Relaxed surfaces of CuMn3SiAl3 (Amm2)

Miller indices refer to the conventional cell with roughly a = 3.5 Å, b = 7.8 Å, c = 7.8 Å. A slab's termination, or an adsorbate's site, needn't be the most stable one. Unless it was free, the lattice is the bulk crystal's, which may come from another functional.

A (122) slab (12 Al, 4 Cu, 12 Mn and 4 Si atoms, net moment 0.7 μB), relaxed in RPBE with the first 16 atoms held:
32
Lattice="5.5823 0 0 0.1035 8.7431 0 0 0 20.843" pbc="T T F"
Al 4.324 8.297 5.734
Al 1.489 3.996 5.794
Cu 0.12 6.125 5.819
Al 1.55 8.298 5.77
Mn 2.859 1.793 5.912
Si 4.204 3.952 5.898
Mn 5.599 1.819 5.958
Mn 2.994 6.085 6.105
Mn 5.561 4.421 8.038
Cu 0.024 0.015 8.08
Al 1.455 2.207 8.073
Al 4.198 2.185 8.099
Mn 2.868 4.388 8.079
Al 1.472 6.548 8.109
Si 4.187 6.509 8.157
Mn 2.971 8.696 8.155
Al 1.372 0.311 10.245
Al 1.429 4.721 10.238
Mn 2.871 6.883 10.239
Mn 5.55 6.952 10.171
Si 4.09 0.283 10.286
Cu 0.035 2.548 10.261
Mn 2.853 2.462 10.296
Al 4.223 4.691 10.258
Mn 5.458 0.814 12.258
Mn 2.845 5.071 12.347
Mn 2.765 0.79 12.373
Si 4.143 2.959 12.487
Cu 5.613 5.121 12.523
Al 1.431 7.306 12.507
Al 1.354 2.948 12.592
Al 4.208 7.296 12.579

A (122) slab (12 Al, 4 Cu, 12 Mn and 4 Si atoms, net moment 0.8 μB), relaxed in RPBE with the first 16 atoms held:
32
Lattice="5.5823 0 0 0.1035 8.7431 0 0 0 20.843" pbc="T T F"
Al 1.347 3.034 5.757
Cu 5.614 5.206 5.85
Al 1.434 7.39 5.829
Al 4.205 7.379 5.759
Si 4.148 3.047 5.853
Mn 2.763 0.881 5.954
Mn 2.843 5.153 5.993
Mn 5.456 0.899 6.076
Si 4.083 0.356 8.038
Mn 2.868 2.543 8.04
Al 1.369 0.395 8.086
Cu 5.607 2.605 8.115
Al 1.455 4.797 8.122
Al 4.198 4.775 8.096
Mn 2.868 6.978 8.116
Mn 5.561 7.011 8.157
Mn 2.871 0.022 10.2
Al 1.467 2.291 10.243
Al 4.197 2.273 10.23
Si 4.228 6.594 10.2
Cu 0.012 0.077 10.318
Mn 2.87 4.484 10.255
Mn 5.575 4.463 10.272
Al 1.439 6.625 10.278
Mn 3.003 6.158 12.239
Mn 0.024 1.891 12.366
Mn 2.864 1.864 12.419
Si 4.213 4.02 12.429
Al 1.494 4.066 12.532
Cu 0.115 6.185 12.546
Al 1.555 8.367 12.591
Al 4.328 8.369 12.63

A (122) slab with H added as an adsorbate (24 Al, 8 Cu, 1 H, 24 Mn and 8 Si atoms, net moment 1.3 μB), relaxed in RPBE with the first 32 atoms held:
65
Lattice="-5.4788 8.7431 0 -5.6858 -8.7431 0 0 0 20.843" pbc="T T F"
Al -4.339 -5.709 5.757
Cu -5.655 -3.538 5.85
Al -9.834 -1.353 5.829
Al -7.064 -1.364 5.759
Al -4.251 -1.353 5.829
Al -1.481 -1.364 5.759
Al -4.235 3.034 5.757
Cu -5.551 5.206 5.85
Si -7.12 -5.696 5.853
Si -7.016 3.047 5.853
Mn -8.425 -3.59 5.993
Mn -2.842 -3.59 5.993
Mn -8.402 0.881 5.954
Mn -2.82 0.881 5.954
Mn -5.812 -7.844 6.076
Mn -5.709 0.899 6.076
Si -7.081 0.356 8.038
Si -1.499 0.356 8.038
Mn -8.297 2.543 8.04
Mn -2.715 2.543 8.04
Cu -5.661 -6.138 8.115
Al -7.07 -3.968 8.096
Al -4.23 -3.946 8.122
Mn -8.4 -1.766 8.116
Mn -2.817 -1.766 8.116
Al -9.796 0.395 8.086
Al -4.214 0.395 8.086
Cu -5.558 2.605 8.115
Al -6.967 4.775 8.096
Al -4.127 4.797 8.122
Mn -5.707 -1.732 8.157
Mn -5.603 7.011 8.157
Al -7.065 -6.475 10.241
Al -4.223 -6.45 10.211
Si -7.041 -2.145 10.2
Si -1.454 -2.148 10.199
Mn -8.303 0.032 10.208
Mn -2.716 0.021 10.2
Al -6.969 2.27 10.237
Al -4.116 2.29 10.25
Cu -5.673 -8.667 10.312
Mn -8.396 -4.261 10.256
Mn -5.697 -4.28 10.269
Mn -2.814 -4.262 10.254
Al -9.827 -2.124 10.271
Al -4.247 -2.117 10.278
Cu -5.575 0.077 10.316
Mn -5.591 4.462 10.277
Mn -8.263 -2.587 12.237
Mn -2.677 -2.575 12.238
Mn -5.621 -6.862 12.348
Si -7.052 -4.729 12.424
Mn -8.344 1.863 12.393
Mn -5.562 1.899 12.378
Mn -2.716 1.87 12.427
Si -6.964 4.019 12.427
Al -4.194 -4.613 12.462
Al -4.086 4.064 12.539
Cu -5.472 6.182 12.548
Cu -5.586 -2.538 12.561
Al -9.714 -0.398 12.562
Al -6.955 -0.355 12.621
Al -4.132 -0.363 12.591
Al -1.35 -0.363 12.615
H -4.253 -6.297 13.379

A (122) slab with H added as an adsorbate (24 Al, 8 Cu, 1 H, 24 Mn and 8 Si atoms, net moment 1.5 μB), relaxed in RPBE with the first 32 atoms held:
65
Lattice="-5.4788 8.7431 0 -5.6858 -8.7431 0 0 0 20.843" pbc="T T F"
Al -6.944 -0.446 5.734
Al -1.362 -0.446 5.734
Al -4.197 -4.747 5.794
Cu -5.566 -2.618 5.819
Al -9.719 -0.445 5.77
Al -4.136 -0.445 5.77
Al -4.094 3.996 5.794
Cu -5.463 6.125 5.819
Si -7.064 -4.792 5.898
Mn -8.305 1.793 5.912
Mn -2.723 1.793 5.912
Si -6.961 3.952 5.898
Mn -5.669 -6.924 5.958
Mn -5.565 1.819 5.958
Mn -8.275 -2.658 6.105
Mn -2.692 -2.658 6.105
Mn -5.707 -4.322 8.038
Mn -5.603 4.421 8.038
Mn -8.4 -4.356 8.079
Al -4.214 -2.195 8.109
Cu -11.14 0.015 8.08
Cu -5.558 0.015 8.08
Al -9.709 2.207 8.073
Al -6.967 2.185 8.099
Al -4.127 2.207 8.073
Al -1.384 2.185 8.099
Mn -8.296 4.388 8.079
Al -4.11 6.548 8.109
Si -7.081 -2.234 8.157
Si -1.499 -2.234 8.157
Mn -8.297 -0.047 8.155
Mn -2.715 -0.047 8.155
Al -4.261 -4.026 10.242
Mn -8.398 -1.863 10.241
Mn -2.815 -1.856 10.245
Mn -5.722 -1.786 10.168
Al -4.214 0.309 10.21
Al -4.156 4.72 10.231
Mn -5.616 6.95 10.169
Cu -5.657 -6.201 10.26
Al -7.045 -4.054 10.262
Al -9.794 0.309 10.254
Si -7.07 0.288 10.302
Si -1.496 0.282 10.29
Mn -8.314 2.462 10.297
Cu -5.557 2.538 10.257
Mn -2.735 2.454 10.298
Al -6.94 4.691 10.258
Mn -5.83 -7.937 12.263
Mn -8.429 -3.678 12.343
Mn -5.66 0.786 12.258
Mn -2.835 -3.7 12.352
Mn -8.39 0.785 12.379
Mn -2.865 0.77 12.354
Si -7.152 -5.807 12.496
Al -4.258 -1.529 12.459
Al -9.84 -1.436 12.514
Si -7.006 2.932 12.49
Al -4.229 2.964 12.549
Cu -5.556 5.119 12.529
Al -4.339 -5.813 12.593
Cu -5.676 -3.651 12.554
Al -7.069 -1.462 12.567
Al -1.485 -1.46 12.574
H -4.298 0.239 13.299

A (122) slab with H added as an adsorbate (24 Al, 8 Cu, 1 H, 24 Mn and 8 Si atoms, net moment 1.6 μB), relaxed in RPBE with the first 32 atoms held:
65
Lattice="-5.4788 8.7431 0 -5.6858 -8.7431 0 0 0 20.843" pbc="T T F"
Al -6.944 -0.446 5.734
Al -1.362 -0.446 5.734
Al -4.197 -4.747 5.794
Cu -5.566 -2.618 5.819
Al -9.719 -0.445 5.77
Al -4.136 -0.445 5.77
Al -4.094 3.996 5.794
Cu -5.463 6.125 5.819
Si -7.064 -4.792 5.898
Mn -8.305 1.793 5.912
Mn -2.723 1.793 5.912
Si -6.961 3.952 5.898
Mn -5.669 -6.924 5.958
Mn -5.565 1.819 5.958
Mn -8.275 -2.658 6.105
Mn -2.692 -2.658 6.105
Mn -5.707 -4.322 8.038
Mn -5.603 4.421 8.038
Mn -8.4 -4.356 8.079
Al -4.214 -2.195 8.109
Cu -11.14 0.015 8.08
Cu -5.558 0.015 8.08
Al -9.709 2.207 8.073
Al -6.967 2.185 8.099
Al -4.127 2.207 8.073
Al -1.384 2.185 8.099
Mn -8.296 4.388 8.079
Al -4.11 6.548 8.109
Si -7.081 -2.234 8.157
Si -1.499 -2.234 8.157
Mn -8.297 -0.047 8.155
Mn -2.715 -0.047 8.155
Mn -8.396 -1.858 10.24
Mn -5.719 -1.795 10.164
Al -9.794 0.312 10.238
Al -4.213 0.308 10.232
Cu -5.547 2.543 10.243
Al -4.157 4.724 10.243
Mn -5.621 6.95 10.191
Cu -5.648 -6.184 10.27
Al -7.048 -4.047 10.266
Al -4.251 -4.009 10.258
Mn -2.805 -1.855 10.253
Si -7.076 0.282 10.279
Si -1.488 0.307 10.261
Mn -8.318 2.471 10.29
Mn -2.735 2.469 10.287
Al -6.938 4.692 10.263
Mn -5.705 0.794 12.234
Mn -5.813 -7.933 12.251
Mn -2.826 0.786 12.341
Mn -8.437 -3.67 12.36
Mn -2.807 -3.693 12.398
Mn -8.401 0.775 12.351
Si -7.028 2.903 12.446
Si -7.137 -5.79 12.484
Cu -5.648 -3.636 12.53
Al -9.833 -1.428 12.504
Al -4.263 -1.44 12.495
Al -1.493 -1.402 12.548
Al -4.33 -5.81 12.604
Al -7.055 -1.454 12.574
Al -4.236 2.93 12.587
Cu -5.525 5.106 12.573
H -7.041 5.753 13.466

A (122) slab with N added as an adsorbate (24 Al, 8 Cu, 24 Mn, 1 N and 8 Si atoms, net moment 0.6 μB), relaxed in RPBE with the first 32 atoms held:
65
Lattice="-5.4788 8.7431 0 -5.6858 -8.7431 0 0 0 20.843" pbc="T T F"
Al -4.339 -5.709 5.757
Cu -5.655 -3.538 5.85
Al -9.834 -1.353 5.829
Al -7.064 -1.364 5.759
Al -4.251 -1.353 5.829
Al -1.481 -1.364 5.759
Al -4.235 3.034 5.757
Cu -5.551 5.206 5.85
Si -7.12 -5.696 5.853
Si -7.016 3.047 5.853
Mn -8.425 -3.59 5.993
Mn -2.842 -3.59 5.993
Mn -8.402 0.881 5.954
Mn -2.82 0.881 5.954
Mn -5.812 -7.844 6.076
Mn -5.709 0.899 6.076
Si -7.081 0.356 8.038
Si -1.499 0.356 8.038
Mn -8.297 2.543 8.04
Mn -2.715 2.543 8.04
Cu -5.661 -6.138 8.115
Al -7.07 -3.968 8.096
Al -4.23 -3.946 8.122
Mn -8.4 -1.766 8.116
Mn -2.817 -1.766 8.116
Al -9.796 0.395 8.086
Al -4.214 0.395 8.086
Cu -5.558 2.605 8.115
Al -6.967 4.775 8.096
Al -4.127 4.797 8.122
Mn -5.707 -1.732 8.157
Mn -5.603 7.011 8.157
Mn -8.393 -4.266 10.243
Si -7.042 -2.158 10.192
Si -1.452 -2.157 10.183
Mn -8.291 0.006 10.181
Mn -2.709 0.016 10.2
Al -4.143 6.607 10.249
Cu -5.685 -8.673 10.286
Al -7.06 -6.476 10.253
Al -4.223 -6.465 10.252
Mn -5.675 -4.279 10.291
Mn -2.835 -4.253 10.255
Al -4.247 -2.106 10.269
Cu -5.58 0.084 10.318
Al -6.983 2.273 10.256
Al -4.113 2.283 10.261
Mn -5.59 4.456 10.266
Mn -8.282 -2.584 12.221
Mn -2.657 -2.553 12.212
Mn -5.593 -6.886 12.417
Si -7.09 -4.73 12.383
Mn -5.578 1.89 12.393
Mn -2.693 1.861 12.448
Si -6.926 4.034 12.397
Cu -5.632 -2.509 12.531
Al -9.714 -0.43 12.48
Mn -8.372 1.847 12.474
Al -4.089 4.054 12.525
Cu -5.464 6.178 12.54
Al -4.183 -4.503 12.556
Al -4.134 -0.366 12.581
Al -1.339 -0.368 12.614
Al -6.97 -0.349 12.634
N -4.258 -6.175 13.429

A (122) slab with N added as an adsorbate (24 Al, 8 Cu, 24 Mn, 1 N and 8 Si atoms, net moment 2.4 μB), relaxed in RPBE with the first 32 atoms held:
65
Lattice="-5.4788 8.7431 0 -5.6858 -8.7431 0 0 0 20.843" pbc="T T F"
Al -6.944 -0.446 5.734
Al -1.362 -0.446 5.734
Al -4.197 -4.747 5.794
Cu -5.566 -2.618 5.819
Al -9.719 -0.445 5.77
Al -4.136 -0.445 5.77
Al -4.094 3.996 5.794
Cu -5.463 6.125 5.819
Si -7.064 -4.792 5.898
Mn -8.305 1.793 5.912
Mn -2.723 1.793 5.912
Si -6.961 3.952 5.898
Mn -5.669 -6.924 5.958
Mn -5.565 1.819 5.958
Mn -8.275 -2.658 6.105
Mn -2.692 -2.658 6.105
Mn -5.707 -4.322 8.038
Mn -5.603 4.421 8.038
Mn -8.4 -4.356 8.079
Al -4.214 -2.195 8.109
Cu -11.14 0.015 8.08
Cu -5.558 0.015 8.08
Al -9.709 2.207 8.073
Al -6.967 2.185 8.099
Al -4.127 2.207 8.073
Al -1.384 2.185 8.099
Mn -8.296 4.388 8.079
Al -4.11 6.548 8.109
Si -7.081 -2.234 8.157
Si -1.499 -2.234 8.157
Mn -8.297 -0.047 8.155
Mn -2.715 -0.047 8.155
Mn -5.731 -1.778 10.144
Al -7.047 -4.049 10.245
Al -4.261 -4.014 10.234
Mn -8.401 -1.853 10.246
Mn -2.81 -1.862 10.216
Al -4.218 0.301 10.237
Al -6.941 4.682 10.246
Al -4.148 4.714 10.228
Mn -5.613 6.942 10.184
Cu -5.65 -6.191 10.254
Al -9.797 0.316 10.262
Si -7.073 0.294 10.306
Si -1.495 0.272 10.282
Mn -2.722 2.439 10.327
Mn -8.315 2.469 10.28
Cu -5.536 2.538 10.323
Mn -5.854 -7.9 12.272
Mn -2.836 -3.663 12.334
Mn -8.407 -3.623 12.311
Mn -5.609 0.799 12.346
Al -4.261 -1.54 12.404
Mn -8.374 0.806 12.384
Mn -2.919 0.79 12.397
Si -7.05 2.969 12.448
Si -7.118 -5.737 12.462
Cu -5.673 -3.631 12.536
Al -9.84 -1.41 12.517
Cu -5.587 5.172 12.512
Al -4.327 -5.787 12.581
Al -7.05 -1.439 12.58
Al -1.515 -1.416 12.58
Al -4.198 3.139 12.731
N -4.242 1.392 13.442

A (122) slab (24 Al, 8 Cu, 24 Mn and 8 Si atoms, net moment 1.6 μB), relaxed in RPBE with the first 32 atoms held:
64
Lattice="-5.4788 8.7431 0 -5.6858 -8.7431 0 0 0 20.843" pbc="T T F"
Al -4.339 -5.709 5.757
Cu -5.655 -3.538 5.85
Al -9.834 -1.353 5.829
Al -7.064 -1.364 5.759
Al -4.251 -1.353 5.829
Al -1.481 -1.364 5.759
Al -4.235 3.034 5.757
Cu -5.551 5.206 5.85
Si -7.12 -5.696 5.853
Si -7.016 3.047 5.853
Mn -8.425 -3.59 5.993
Mn -2.842 -3.59 5.993
Mn -8.402 0.881 5.954
Mn -2.82 0.881 5.954
Mn -5.812 -7.844 6.076
Mn -5.709 0.899 6.076
Si -7.081 0.356 8.038
Si -1.499 0.356 8.038
Mn -8.297 2.543 8.04
Mn -2.715 2.543 8.04
Cu -5.661 -6.138 8.115
Al -7.07 -3.968 8.096
Al -4.23 -3.946 8.122
Mn -8.4 -1.766 8.116
Mn -2.817 -1.766 8.116
Al -9.796 0.395 8.086
Al -4.214 0.395 8.086
Cu -5.558 2.605 8.115
Al -6.967 4.775 8.096
Al -4.127 4.797 8.122
Mn -5.707 -1.732 8.157
Mn -5.603 7.011 8.157
Al -7.071 -6.462 10.233
Al -4.22 -6.447 10.243
Si -7.042 -2.14 10.2
Si -1.461 -2.141 10.2
Mn -8.293 0.03 10.199
Mn -2.713 0.029 10.2
Al -6.966 2.28 10.232
Al -4.116 2.296 10.244
Cu -5.675 -8.658 10.313
Mn -8.398 -4.251 10.255
Mn -5.694 -4.269 10.27
Mn -2.815 -4.251 10.256
Al -9.827 -2.109 10.277
Al -4.245 -2.11 10.278
Cu -5.57 0.082 10.32
Mn -5.588 4.473 10.269
Mn -8.266 -2.58 12.24
Mn -2.683 -2.582 12.242
Mn -5.66 -6.849 12.368
Si -7.047 -4.714 12.426
Mn -8.302 1.876 12.418
Mn -5.558 1.895 12.372
Mn -2.719 1.874 12.426
Si -6.947 4.028 12.426
Al -4.196 -4.669 12.534
Cu -5.571 -2.546 12.542
Al -4.092 4.075 12.533
Cu -5.468 6.195 12.535
Al -9.71 -0.369 12.592
Al -6.943 -0.366 12.633
Al -4.129 -0.372 12.593
Al -1.359 -0.368 12.628
